Relaxed point defects in Sn2NaK3O6 (C2/m)

Each is one defect in a periodic cell, named by the atoms that it adds and removes. Nearby atoms may have rearranged, and its site needn't be the most stable one. Unless it was free, the lattice is the bulk crystal's, which may come from another functional.

Na in place of one Sn atom (K15Na6O30Sn9, charge -2, atomic moments summing to 0.8 μB), loosely relaxed in r2SCAN:
60
Lattice="-7.5468 0 6.119 0 9.7989 0 -6.5915 4.8995 -6.1257" pbc="T T T"
O -5.531 11.537 -5.001
O -5.784 4.655 -4.926
O -5.35 8.146 -4.896
K -7.586 4.961 -3.177
K -7.427 8.286 -3.165
K -4.753 6.382 -3.142
K -10.363 6.467 -3.066
K -7.508 11.324 -3.081
K -4.673 3.317 -3.042
K -4.624 9.833 -3.038
O -6.716 3.089 -1.15
O -6.696 6.721 -1.158
O -12.129 6.784 -1.239
O -3.893 7.979 -1.153
O -9.506 11.624 -1.158
O -12.315 12.858 -1.16
O -9.212 4.898 -1.128
O -3.657 4.935 -1.095
O -9.442 8.033 -1.143
O -12.027 9.83 -1.137
O -6.393 9.805 -1.115
O -3.915 11.591 -1.118
Sn -8.478 3.264 -0.007
Sn -2.848 3.273 0
Na -11.364 4.93 -0.009
Na -5.683 4.909 -0.008
Sn -2.841 6.533 -0.006
Sn -8.471 6.552 -0.029
Sn -11.278 8.174 -0.013
Sn -5.649 8.163 -0.005
Na -8.449 9.809 -0.002
Na -2.765 9.831 -0.003
Sn -11.294 11.435 -0.005
Sn -5.663 11.45 0.016
O -10.238 3.077 1.14
O -4.687 3.128 1.13
O -7.739 4.907 1.104
O -2.107 4.93 1.127
O -10.217 6.692 1.11
O -4.627 6.72 1.148
O -7.413 7.984 1.137
O -1.816 7.955 1.146
O -10.476 9.834 1.083
O -4.919 9.797 1.116
O -7.436 11.617 1.147
O -2.004 1.882 1.235
K -9.505 4.935 3.03
K -9.455 8.214 3.032
K -3.771 4.854 3.057
K -6.621 6.424 3.07
K -3.77 8.287 3.056
K -9.379 11.277 3.132
K -6.707 3.384 3.155
K -6.546 9.863 3.166
O -8.785 3.241 4.878
O -8.348 9.558 4.911
O -8.604 6.637 4.992
Na -7.545 1.631 6.114
Na -7.547 4.813 6.115
Sn -7.545 8.129 6.111

Sn in place of one O atom (K15Na5O29Sn11, charge +2), loosely relaxed in r2SCAN:
60
Lattice="-7.5468 0 6.119 0 9.7989 0 -6.5915 4.8995 -6.1257" pbc="T T T"
O -5.86 4.926 -5.1
O -5.536 11.728 -4.993
K -7.456 4.847 -3.071
K -10.305 6.324 -3.093
K -4.737 6.464 -3.058
K -10.324 13.161 -3.074
K -4.677 3.367 -3.009
K -10.428 9.81 -2.988
K -7.485 11.303 -3.047
K -7.65 8.299 -2.923
K -4.234 9.895 -2.425
O -12.463 6.484 -1.256
O -6.641 6.675 -1.152
O -12.399 12.953 -1.189
O -6.634 3.059 -1.116
O -9.151 4.84 -1.148
O -3.49 4.901 -1.09
O -9.524 7.886 -1.139
O -3.899 7.93 -1.075
O -6.376 9.801 -1.064
O -9.509 11.575 -1.149
O -3.824 1.903 -0.977
O -12.387 10.021 -0.942
Na -11.299 4.806 -0.055
Sn -11.214 7.689 -0.058
Sn -0.064 8.153 -0.053
Sn -11.264 11.641 -0.074
Sn -8.403 3.242 -0.021
Na -5.581 4.872 0.012
Sn -8.356 6.414 -0.022
Sn -2.868 6.566 0.045
Sn -5.66 8.143 0.03
Na -8.499 9.773 -0.022
Sn -2.818 3.287 0.105
Na -2.823 9.782 0.142
Sn -5.643 11.446 0.08
O -10.208 3.165 1.078
O -7.624 4.831 1.112
O -2.044 4.931 1.119
O -10.11 6.435 1.118
O -7.464 7.961 1.085
Sn -12.881 9.521 1.087
O -4.892 9.782 1.135
O -7.439 11.58 1.149
O -1.655 1.845 1.176
O -4.628 6.694 1.192
O -1.768 7.98 1.159
O -4.581 3.095 1.253
O -10.842 10.09 1.28
K -9.457 8.257 2.887
K -6.53 3.357 3.047
K -9.465 4.826 2.953
K -6.606 6.46 3
K -6.662 9.701 2.991
K -9.344 11.396 2.963
O -8.716 6.873 4.886
O -8.449 9.722 4.926
O -8.594 2.996 4.959
Na -8.072 4.981 5.357
Sn -7.667 1.471 5.947

Sn in place of one O atom (K15Na5O29Sn11, charge +4), loosely relaxed in r2SCAN:
60
Lattice="-7.5468 0 6.119 0 9.7989 0 -6.5915 4.8995 -6.1257" pbc="T T T"
Na -6.616 9.8 -6.078
O -5.512 7.951 -4.96
O -5.513 11.648 -4.955
K -10.109 6.639 -3.172
K -10.11 12.965 -3.176
K -7.54 4.903 -3.004
K -7.492 8.334 -3.015
K -10.382 9.8 -3.026
K -4.737 9.8 -2.966
K -7.495 11.268 -3.008
K -4.799 3.324 -2.856
K -4.796 6.483 -2.856
O -6.766 3.104 -1.123
O -3.592 4.901 -1.094
O -12.305 6.647 -1.076
O -6.768 6.706 -1.119
O -9.559 7.997 -1.059
O -12.09 9.801 -1.056
O -9.561 11.611 -1.058
O -12.302 12.96 -1.072
O -3.884 1.779 -1.011
O -9.691 4.904 -0.957
O -3.881 8.027 -1.013
O -6.374 9.801 -0.967
Sn -8.488 3.238 0.018
Sn -2.869 3.291 0.041
Na -5.692 4.903 0.043
Sn -2.874 6.511 0.04
Sn -8.493 6.569 0.019
Sn -11.3 8.214 0.036
Na -8.499 9.802 -0.028
Sn -11.305 11.388 0.036
Sn -5.671 8.157 0.111
Na -2.821 9.801 0.097
Sn -5.675 11.446 0.111
Sn -11.399 4.902 0.452
O -7.822 4.903 1.035
O -2.091 4.902 1.138
O -1.695 1.834 1.164
O -4.639 3.126 1.172
O -10.324 3.169 1.162
O -10.326 6.633 1.169
O -4.641 6.674 1.174
O -7.496 7.937 1.169
O -1.694 7.963 1.161
O -10.557 9.802 1.18
O -7.498 11.665 1.167
O -5.02 9.802 1.395
K -7.282 9.805 2.763
K -6.576 3.386 3.062
K -6.573 6.418 3.065
K -9.627 8.188 3.137
K -9.635 11.418 3.139
K -9.341 4.902 3.159
Na -5.095 9.802 3.845
O -8.616 3.132 4.968
O -8.617 6.672 4.97
O -8.102 9.798 5.279
Sn -7.58 1.813 6.08
Sn -7.576 7.988 6.082

Sn in place of one O atom (K15Na5O29Sn11, charge +6), loosely relaxed in r2SCAN:
60
Lattice="-7.5468 0 6.119 0 9.7989 0 -6.5915 4.8995 -6.1257" pbc="T T T"
Sn -6.578 6.771 -5.99
Sn -6.574 12.831 -5.987
O -5.845 4.903 -5.209
O -5.458 8.055 -4.949
O -5.458 11.544 -4.947
K -10.097 6.667 -3.197
K -10.101 12.936 -3.199
K -7.57 4.902 -3.007
K -7.511 8.344 -3.024
K -7.515 11.259 -3.016
K -4.852 3.381 -2.898
K -4.85 6.425 -2.896
K -4.722 9.801 -2.942
O -3.564 4.902 -1.155
O -6.779 3.093 -1.144
O -9.647 4.902 -1.103
O -6.781 6.716 -1.142
O -9.597 7.969 -1.053
O -12.074 9.8 -1.073
O -9.599 11.638 -1.051
O -12.356 6.454 -1.036
O -3.897 8.027 -1.049
O -6.409 9.801 -0.999
O -3.901 11.581 -1.047
O -12.355 13.152 -1.037
Na -8.498 9.801 -0.067
Sn -8.484 3.252 -0.019
Sn -2.895 3.284 -0.012
Na -5.699 4.902 0.021
Na -0.03 4.902 -0.004
Sn -2.897 6.521 -0.012
Sn -8.488 6.555 -0.02
Sn -11.282 8.237 0.041
Sn -11.286 11.363 0.041
Sn -11.365 4.902 0.122
Sn -5.711 8.154 0.076
Sn -5.716 11.449 0.077
Na -3.012 9.802 0.169
O -7.859 4.903 1.005
O -1.73 1.771 1.117
O -4.652 3.118 1.134
O -10.485 3.321 1.083
O -2.08 4.903 1.068
O -10.488 6.479 1.086
O -4.653 6.683 1.135
O -1.728 8.028 1.118
O -7.553 7.922 1.162
O -10.511 9.801 1.178
O -7.558 11.677 1.163
O -5.097 9.802 1.352
K -7.495 9.801 2.763
K -3.805 4.902 3.03
K -9.745 8.022 3.027
K -9.748 11.579 3.029
K -6.553 3.348 3.063
K -9.297 4.903 3.147
K -6.55 6.457 3.065
Na -5.169 9.804 3.555
O -8.559 3.012 4.956
O -8.56 6.795 4.96

Sn in place of one O atom (K15Na5O29Sn11, charge -2), loosely relaxed in r2SCAN:
60
Lattice="-7.5468 0 6.119 0 9.7989 0 -6.5915 4.8995 -6.1257" pbc="T T T"
O -5.496 11.632 -5.101
O -5.806 4.735 -5.041
Sn -5.799 8.327 -4.495
K -7.344 11.257 -3.186
K -4.67 3.277 -3.123
K -7.494 5.019 -3.138
K -10.294 13.21 -3.104
K -4.565 6.139 -2.935
K -8.006 8.332 -2.757
K -4.314 10.027 -2.747
O -12.359 6.611 -1.268
O -6.661 3.096 -1.172
O -9.174 4.906 -1.162
O -12.012 9.891 -1.236
O -9.456 11.638 -1.223
O -12.33 12.9 -1.248
O -3.9 1.899 -1.053
O -3.572 4.884 -1.067
O -6.723 6.715 -1.107
O -3.87 7.983 -1.114
O -6.388 9.845 -1.102
O -9.583 7.952 -1.022
Sn -8.45 3.269 -0.065
Sn -11.268 11.444 -0.075
Na -11.307 4.912 -0.042
Na -5.638 4.898 0
Sn -2.839 6.552 0.013
Sn -11.284 8.163 0.031
Sn -5.673 8.193 -0.027
Na -8.458 9.837 -0.006
Sn -5.649 11.476 0.049
Sn -2.816 3.28 0.063
Sn -8.456 6.478 0.056
Na -2.833 9.799 0.056
O -10.23 3.126 1.06
O -7.657 4.836 1.108
O -2.104 4.96 1.127
O -4.648 6.753 1.133
O -7.442 8.021 1.124
O -1.76 7.971 1.121
O -4.91 9.807 1.122
O -10.41 9.975 1.083
O -7.425 11.633 1.127
O -2.015 1.772 1.194
O -4.66 3.145 1.202
O -10.124 6.537 1.201
K -9.403 4.836 3.038
K -3.829 5.023 2.987
K -6.621 6.452 2.995
K -9.496 8.275 2.963
K -6.621 9.754 3.043
K -9.277 11.371 2.961
K -3.849 1.516 3.099
K -6.585 3.382 3.104
O -8.721 3.09 4.897
O -8.639 6.773 4.892
O -8.366 9.785 4.975
Na -7.624 5.043 5.795
Sn -7.57 1.563 6.08
Sn -7.526 8.148 6.061

Sn in place of one O atom (K15Na5O29Sn11, charge +3, atomic moments summing to 0.7 μB), loosely relaxed in r2SCAN:
60
Lattice="-7.5468 0 6.119 0 9.7989 0 -6.5915 4.8995 -6.1257" pbc="T T T"
Na -6.608 9.799 -6.072
O -5.506 7.972 -4.951
O -5.514 11.643 -4.955
K -10.166 6.642 -3.152
K -10.159 12.966 -3.161
K -7.584 4.904 -3.017
K -7.49 8.329 -3.031
K -10.389 9.801 -3.031
K -4.732 9.806 -2.988
K -7.492 11.275 -3.026
K -4.799 3.341 -2.881
K -4.797 6.469 -2.882
O -6.759 3.107 -1.134
O -3.583 4.9 -1.093
O -12.283 6.65 -1.062
O -6.76 6.702 -1.132
O -9.549 8.007 -1.075
O -12.079 9.804 -1.063
O -9.552 11.604 -1.077
O -12.287 12.956 -1.066
O -9.639 4.904 -0.968
O -3.894 8.018 -1.032
O -6.372 9.801 -0.984
O -3.897 11.588 -1.03
Sn -0.047 1.696 0.032
Sn -8.48 3.231 0.011
Sn -2.859 3.286 0.045
Na -5.689 4.903 0.04
Sn -2.864 6.515 0.041
Sn -8.483 6.576 0.012
Sn -0.046 8.094 0.009
Sn -11.304 8.207 0.038
Na -8.501 9.802 -0.04
Sn -11.307 11.398 0.038
Sn -5.663 8.154 0.093
Na -2.841 9.801 0.085
Sn -5.667 11.449 0.093
Sn -11.331 4.905 0.503
O -7.814 4.903 1.041
O -2.098 4.904 1.148
O -1.784 1.844 1.189
O -10.259 3.105 1.179
O -4.652 3.131 1.164
O -10.26 6.696 1.183
O -4.651 6.67 1.166
O -7.471 7.936 1.152
O -1.768 7.958 1.178
O -10.547 9.804 1.168
O -7.474 11.664 1.151
O -5.006 9.801 1.374
K -7.254 9.802 2.716
K -6.593 3.365 3.095
K -6.591 6.435 3.091
K -9.316 4.895 3.19
K -9.613 8.207 3.169
K -9.611 11.395 3.175
Na -5.115 9.803 3.902
O -8.591 3.093 5.026
O -8.597 6.7 5.016
O -8.243 9.791 5.088

Sn in place of one O atom (K15Na5O29Sn11, charge +1, atomic moments summing to 0.8 μB), loosely relaxed in r2SCAN:
60
Lattice="-7.5468 0 6.119 0 9.7989 0 -6.5915 4.8995 -6.1257" pbc="T T T"
O -5.829 4.844 -5.052
O -5.57 11.666 -5.032
K -7.476 4.862 -3.087
K -4.721 6.465 -3.089
K -7.461 11.285 -3.079
K -10.338 13.172 -3.067
K -4.686 3.351 -3.049
K -7.612 8.283 -2.973
K -10.435 9.797 -2.986
K -4.235 9.923 -2.417
O -12.302 6.439 -1.356
O -6.62 6.671 -1.157
O -9.439 7.865 -1.175
O -9.529 11.576 -1.154
O -12.397 12.934 -1.203
O -6.668 3.053 -1.127
O -9.144 4.835 -1.15
O -3.541 4.931 -1.09
O -3.905 7.947 -1.078
O -6.396 9.801 -1.066
O -3.885 1.936 -0.989
O -12.352 9.98 -0.953
Na -11.306 4.786 -0.063
Sn -11.152 7.627 -0.14
Sn -11.288 11.625 -0.061
Sn -0.065 1.598 -0.05
Sn -8.427 3.231 -0.022
Na -5.593 4.87 0.003
Sn -8.332 6.403 -0.027
Sn -2.883 6.575 0.045
Sn -5.667 8.154 0.028
Sn -0.06 8.181 -0.044
Na -8.523 9.769 -0.015
Sn -2.849 3.3 0.093
Na -2.811 9.811 0.129
Sn -5.667 11.455 0.08
O -10.219 3.171 1.082
O -7.622 4.816 1.11
O -2.088 4.947 1.134
O -10.076 6.411 1.11
O -7.457 7.95 1.095
Sn -12.757 9.366 1.079
O -4.906 9.789 1.128
O -7.458 11.574 1.147
O -1.811 1.83 1.184
O -4.635 3.117 1.246
O -4.643 6.71 1.194
O -1.788 7.986 1.157
O -10.779 10.146 1.303
K -9.456 8.278 2.878
K -3.702 1.428 2.994
K -9.459 4.834 2.988
K -6.618 6.434 3.016
K -6.666 9.703 3.015
K -9.323 11.407 3
K -6.571 3.34 3.084
O -8.69 3.067 4.941
O -8.722 6.886 4.888
O -8.391 9.812 4.992
Na -8.038 5.018 5.506

Sn in place of one O atom (K15Na5O29Sn11, charge +5, atomic moments summing to 0.6 μB), relaxed in r2SCAN:
60
Lattice="-7.5468 0 6.119 0 9.7989 0 -6.5915 4.8995 -6.1257" pbc="T T T"
Sn -6.617 6.641 -6.07
Sn -6.619 12.963 -6.07
O -5.691 4.903 -5.069
O -5.513 7.991 -5.013
O -5.514 11.611 -5.014
K -10.103 6.674 -3.179
K -10.106 12.928 -3.18
K -7.499 8.332 -3.051
K -7.559 4.902 -3.023
K -4.758 9.801 -2.972
K -7.502 11.271 -3.046
K -4.848 3.364 -2.907
K -4.846 6.44 -2.906
O -6.781 3.085 -1.136
O -9.612 4.904 -1.096
O -3.583 4.902 -1.141
O -12.279 6.457 -1.06
O -6.781 6.722 -1.138
O -12.084 9.803 -1.096
O -12.278 13.147 -1.06
O -9.597 7.98 -1.035
O -3.908 8.026 -1.046
O -6.419 9.802 -1
O -9.597 11.627 -1.036
O -3.91 11.579 -1.046
Na -8.516 9.802 -0.055
Sn -8.488 3.253 -0.011
Sn -2.887 3.286 -0.001
Na -5.697 4.903 0.019
Na -0.038 4.904 0.001
Sn -2.885 6.517 -0.002
Sn -8.487 6.552 -0.012
Sn -11.325 8.226 0.026
Sn -11.325 11.378 0.026
Sn -11.34 4.902 0.13
Sn -5.707 8.162 0.08
Na -2.975 9.801 0.148
Sn -5.707 11.441 0.081
O -7.844 4.902 1.02
O -1.75 1.793 1.132
O -4.659 3.115 1.14
O -10.453 3.312 1.096
O -2.095 4.901 1.094
O -10.453 6.492 1.096
O -4.659 6.686 1.138
O -1.751 8.005 1.134
O -7.548 7.925 1.164
O -10.558 9.801 1.176
O -7.549 11.676 1.163
O -5.082 9.801 1.353
K -7.474 9.802 2.769
K -3.805 4.901 3.043
K -6.569 3.345 3.075
K -6.566 6.459 3.074
K -9.742 8.052 3.052
K -9.745 11.55 3.053
K -9.316 4.902 3.153
Na -5.16 9.801 3.559
O -8.584 3.042 4.966
O -8.585 6.762 4.964

Sn in place of one O atom (K15Na5O29Sn11, charge -1, atomic moments summing to 0.7 μB), loosely relaxed in r2SCAN:
60
Lattice="-7.5468 0 6.119 0 9.7989 0 -6.5915 4.8995 -6.1257" pbc="T T T"
O -5.516 11.591 -5.088
O -5.823 4.755 -5.044
Sn -5.798 8.345 -4.502
K -7.366 11.267 -3.155
K -4.685 3.296 -3.122
K -7.517 4.992 -3.129
K -10.305 13.207 -3.093
K -4.609 6.189 -2.915
K -8.003 8.352 -2.756
K -4.284 10.025 -2.726
O -6.671 3.101 -1.165
O -12.363 6.621 -1.247
O -12.013 9.859 -1.208
O -9.469 11.63 -1.214
O -12.342 12.885 -1.221
O -3.892 1.915 -1.058
O -9.181 4.904 -1.146
O -3.568 4.897 -1.065
O -6.715 6.72 -1.125
O -3.87 7.985 -1.128
O -6.371 9.84 -1.105
O -9.566 7.946 -1.037
Sn -8.456 3.261 -0.058
Sn -11.269 11.44 -0.06
Na -11.308 4.905 -0.04
Na -5.646 4.899 0
Sn -8.454 6.483 0.045
Sn -2.838 6.559 0.002
Sn -11.25 8.152 0.009
Sn -5.663 8.187 -0.029
Na -8.442 9.837 -0.005
Sn -5.647 11.482 0.039
Sn -2.822 3.278 0.062
Na -2.838 9.793 0.055
O -10.238 3.122 1.068
O -7.676 4.85 1.108
O -2.075 4.951 1.107
O -4.63 6.748 1.132
O -7.429 8.004 1.121
O -1.762 7.966 1.12
O -4.912 9.808 1.115
O -10.409 9.953 1.076
O -7.42 11.632 1.126
O -1.988 1.769 1.177
O -4.65 3.147 1.199
O -10.152 6.568 1.188
K -9.429 4.843 3.028
K -3.83 5.025 2.98
K -6.609 6.443 3.001
K -9.457 8.284 2.963
K -6.611 9.751 3.05
K -9.278 11.384 2.963
K -3.842 1.514 3.091
K -6.58 3.379 3.09
O -8.697 3.1 4.917
O -8.645 6.773 4.894
O -8.361 9.772 4.976
Na -7.63 5.05 5.749
Sn -7.598 1.554 6.064
Sn -7.531 8.13 6.071

Sn in place of one K atom (K14Na5O30Sn11, charge +3), loosely relaxed in r2SCAN:
60
Lattice="-7.5468 0 6.119 0 9.7989 0 -6.5915 4.8995 -6.1257" pbc="T T T"
Sn -6.59 6.476 -6.003
Na -6.657 9.849 -5.994
O -5.804 4.861 -4.989
O -5.536 11.657 -4.988
O -5.678 7.963 -4.715
O -8.255 6.682 -4.564
O -8.372 9.334 -4.411
K -7.526 4.636 -3.066
K -4.51 6.301 -3.13
K -7.539 11.397 -3.061
K -4.65 3.362 -3.009
Sn -7.574 8.024 -3.017
K -4.611 10.01 -3.031
O -9.137 7.899 -1.66
O -6.649 9.345 -1.724
O -6.686 6.66 -1.574
O -3.875 8.087 -1.324
O -9.263 4.852 -1.167
O -12.361 12.9 -1.191
O -6.656 3.091 -1.099
O -9.546 11.645 -1.125
O -12.419 6.808 -1.014
O -12.132 9.807 -1.047
O -3.826 1.925 -0.947
O -1.069 3.028 -0.889
O -3.365 4.93 -0.82
Sn -5.7 8.16 -0.27
Sn -8.503 6.503 -0.19
Sn -2.864 6.773 -0.133
Na -8.491 9.793 -0.149
Sn -8.512 3.268 0.013
Na -11.31 4.909 -0.025
Na -5.619 4.953 -0.001
Na -2.859 9.846 -0.001
Sn -11.317 11.497 -0.002
Sn -14.103 13.061 -0.03
Sn -11.513 8.253 0.137
Sn -5.614 11.666 0.129
Sn -2.757 3.271 0.261
O -7.416 7.926 0.848
O -5.103 9.826 0.816
O -10.238 6.855 0.906
O -7.741 4.953 1.021
O -4.639 6.821 0.956
O -1.813 7.989 1.095
O -10.548 9.812 1.074
O -7.426 11.632 1.148
O -10.261 3.111 1.17
O -4.579 3.177 1.315
K -6.602 6.47 2.948
K -9.362 8.285 2.938
K -3.82 8.245 3.008
K -6.665 9.745 2.976
K -3.992 1.399 3.141
K -6.652 3.41 3.145
K -9.359 4.853 3.126
K -3.849 5.022 3.114
K -9.402 11.367 3.134
O -8.601 6.733 4.963
O -8.31 9.822 5.066

Sn in place of one K atom (K14Na5O30Sn11, charge +1), loosely relaxed in r2SCAN:
60
Lattice="-7.5468 0 6.119 0 9.7989 0 -6.5915 4.8995 -6.1257" pbc="T T T"
Sn -6.601 6.557 -6.084
Na -6.607 9.798 -6.065
O -5.836 4.905 -5.015
O -5.534 7.988 -4.976
O -5.537 11.627 -5
K -4.706 3.378 -3.063
K -7.563 4.864 -3.108
K -4.687 6.421 -3.094
K -4.752 9.819 -3.088
K -7.532 11.361 -3.132
K -10.358 13.172 -3.049
Sn -7.624 8.266 -2.444
O -6.764 6.787 -1.239
O -9.354 7.989 -1.169
O -12.348 12.9 -1.157
O -6.71 3.069 -1.141
O -9.214 4.905 -1.091
O -3.592 4.897 -1.119
O -12.326 6.734 -1.131
O -3.906 7.994 -1.134
O -6.504 9.66 -1.116
O -12.037 9.795 -1.112
O -9.526 11.597 -1.136
O -3.903 11.608 -1.116
Sn -8.489 3.232 -0.005
Sn -2.816 3.278 0.038
Na -11.322 4.897 -0.007
Na -5.639 4.883 -0.01
Sn -2.82 6.544 -0.03
Sn -11.351 8.182 0.016
Na -2.822 9.822 -0.006
Sn -11.314 11.458 -0.009
Sn -5.648 11.49 0.02
Sn -8.496 6.472 0.085
Sn -5.6 8.152 0.08
Na -8.503 9.834 0.131
O -10.248 3.086 1.139
O -7.702 4.872 1.113
O -2.104 4.946 1.081
O -10.26 6.748 1.107
O -4.619 6.699 1.14
O -7.406 7.928 1.135
O -1.796 8.006 1.101
O -10.568 9.795 1.102
O -4.935 9.829 1.087
O -7.42 11.601 1.138
O -1.784 1.833 1.188
O -4.614 3.108 1.156
K -3.813 4.939 3.007
K -3.788 1.52 3.052
K -6.618 3.369 3.084
K -9.415 4.88 3.088
K -6.613 6.403 3.107
K -9.452 8.299 3.08
K -6.592 9.809 3.092
K -9.459 11.333 3.095
O -8.599 3.088 5.007
O -8.59 6.731 4.961
O -8.29 9.826 5.019
Sn -7.541 8.175 6.108

Sn in place of one K atom (K14Na5O30Sn11, charge +2, atomic moments summing to 0.8 μB), loosely relaxed in r2SCAN:
60
Lattice="-7.5468 0 6.119 0 9.7989 0 -6.5915 4.8995 -6.1257" pbc="T T T"
Sn -6.588 13.073 -6.118
Sn -6.575 6.551 -6.015
Na -6.614 9.828 -6.026
O -5.827 4.908 -4.981
O -5.53 11.647 -4.979
O -5.554 8.004 -4.877
O -8.281 6.892 -4.594
K -7.545 4.723 -3.07
K -4.592 6.376 -3.096
K -4.674 9.881 -3.055
K -7.529 11.347 -3.086
K -4.679 3.365 -3.025
Sn -7.604 8.102 -2.705
O -6.743 6.706 -1.406
O -9.252 7.949 -1.411
O -6.571 9.499 -1.357
O -3.875 8 -1.174
O -12.366 12.916 -1.152
O -6.684 3.062 -1.113
O -9.239 4.875 -1.119
O -3.549 4.902 -1.065
O -12.367 6.773 -1.078
O -12.079 9.809 -1.085
O -9.543 11.624 -1.129
O -3.857 1.843 -1.005
O -1.082 3.046 -0.971
Sn -5.625 8.131 -0.057
Sn -8.502 3.239 0.008
Na -11.318 4.904 -0.004
Na -5.637 4.906 0.001
Sn -8.492 6.475 -0.035
Sn -2.819 6.571 -0.008
Na -8.487 9.807 -0.001
Na -2.852 9.793 -0.002
Sn -11.319 11.484 0.002
Sn -2.823 3.328 0.124
Sn -11.405 8.226 0.055
Sn -5.635 11.561 0.081
O -10.236 6.809 1.006
O -7.405 7.904 1.006
O -5.021 9.82 0.988
O -7.72 4.897 1.076
O -4.641 6.722 1.084
O -1.803 8.012 1.118
O -10.539 9.806 1.08
O -7.428 11.594 1.142
O -10.25 3.097 1.162
O -4.61 3.139 1.235
O -2.092 4.953 1.175
K -3.801 8.251 3.044
K -3.915 1.442 3.106
K -6.65 3.388 3.112
K -9.389 4.885 3.101
K -3.83 4.977 3.067
K -6.611 6.435 3.057
K -9.423 8.288 3.051
K -6.651 9.773 3.065
K -9.439 11.351 3.125
O -8.591 6.73 4.981
O -8.312 9.86 5.091

Sn in place of one Na atom (K15Na4O30Sn11, charge +3), loosely relaxed in r2SCAN:
60
Lattice="-7.5468 0 6.119 0 9.7989 0 -6.5915 4.8995 -6.1257" pbc="T T T"
O -5.671 8.211 -5.058
O -5.674 11.385 -5.057
O -5.843 4.902 -5.006
K -4.767 3.333 -3.076
K -4.764 6.467 -3.074
K -7.551 4.901 -3.044
K -7.585 8.26 -2.989
K -4.609 9.8 -2.986
K -7.584 11.34 -2.986
O -3.839 1.833 -1.162
O -9.557 8 -1.161
O -3.837 7.973 -1.164
O -9.559 11.603 -1.159
O -6.693 3.095 -1.137
O -9.239 4.9 -1.098
O -3.542 4.901 -1.063
O -12.387 6.743 -1.078
O -6.694 6.71 -1.138
O -12.295 9.8 -1.061
O -6.383 9.799 -1.132
O -12.385 12.86 -1.08
Sn -2.873 3.238 -0.013
Sn -8.47 3.266 -0.004
Na -11.289 4.9 0
Na -5.674 4.901 -0.016
Sn -8.472 6.535 -0.006
Sn -2.878 6.565 -0.013
Sn -11.259 8.138 -0.007
Sn -5.66 8.163 -0.016
Na -8.458 9.8 -0.001
Na -2.842 9.8 -0.016
Sn -5.664 11.435 -0.015
Sn -11.262 11.462 -0.006
O -1.839 4.902 1.039
O -10.591 9.8 1.044
O -1.749 1.841 1.06
O -4.575 3.096 1.14
O -7.751 4.901 1.114
O -10.296 6.73 1.143
O -4.576 6.7 1.144
O -7.439 7.99 1.117
O -1.746 7.957 1.058
O -4.895 9.8 1.077
O -7.442 11.607 1.118
O -10.295 12.867 1.143
K -6.55 3.359 2.967
K -9.528 4.901 2.966
K -6.549 6.44 2.969
K -6.583 9.799 3.023
K -3.773 1.502 3.056
K -3.771 4.9 3.054
K -9.369 8.234 3.056
K -3.77 8.299 3.052
K -9.368 11.366 3.057
O -8.46 3.318 5.038
O -8.461 6.485 5.041
O -8.29 9.8 4.987
Sn -7.546 1.604 6.113
Sn -7.542 4.899 6.116
Sn -7.542 8.198 6.112

Sn in place of one Na atom (K15Na4O30Sn11, charge +1), loosely relaxed in r2SCAN:
60
Lattice="-7.5468 0 6.119 0 9.7989 0 -6.5915 4.8995 -6.1257" pbc="T T T"
Sn -6.59 9.8 -6.114
O -5.834 4.901 -5.019
O -5.517 7.965 -4.989
O -5.521 11.629 -4.984
K -4.713 3.386 -3.051
K -7.536 4.9 -3.067
K -4.715 6.416 -3.047
K -7.558 8.265 -3.039
K -4.669 9.8 -3.032
K -7.556 11.335 -3.036
O -9.511 7.981 -1.16
O -3.884 8 -1.153
O -9.515 11.622 -1.156
O -3.886 11.604 -1.152
O -6.692 3.094 -1.146
O -9.221 4.9 -1.117
O -3.569 4.9 -1.1
O -12.361 6.722 -1.139
O -6.693 6.711 -1.146
O -12.048 9.8 -1.114
O -6.411 9.799 -1.128
O -12.361 12.88 -1.138
Sn -2.884 3.23 -0.007
Sn -8.459 3.272 -0.01
Na -11.292 4.899 -0.011
Na -5.663 4.901 -0.01
Sn -8.462 6.529 -0.012
Sn -2.889 6.573 -0.005
Sn -11.246 8.124 -0.013
Sn -5.67 8.17 -0.01
Na -8.474 9.8 -0.012
Na -2.839 9.8 -0.011
Sn -5.674 11.429 -0.012
Sn -11.252 11.475 -0.01
O -1.772 1.821 1.113
O -10.244 3.099 1.132
O -4.623 3.076 1.136
O -7.722 4.901 1.107
O -2.118 4.901 1.11
O -10.245 6.698 1.131
O -4.626 6.721 1.14
O -7.441 7.991 1.122
O -1.772 7.978 1.114
O -10.566 9.8 1.078
O -4.911 9.8 1.094
O -7.442 11.605 1.123
K -6.579 3.365 3.014
K -9.462 4.902 3.013
K -6.579 6.436 3.018
K -9.417 8.279 3.032
K -6.597 9.799 3.044
K -9.417 11.321 3.036
K -3.77 1.512 3.053
K -3.779 4.9 3.061
K -3.771 8.288 3.052
O -8.598 3.094 4.972
O -8.603 6.714 4.976
O -8.298 9.799 4.996
Sn -7.544 1.605 6.111
Sn -7.542 8.195 6.113
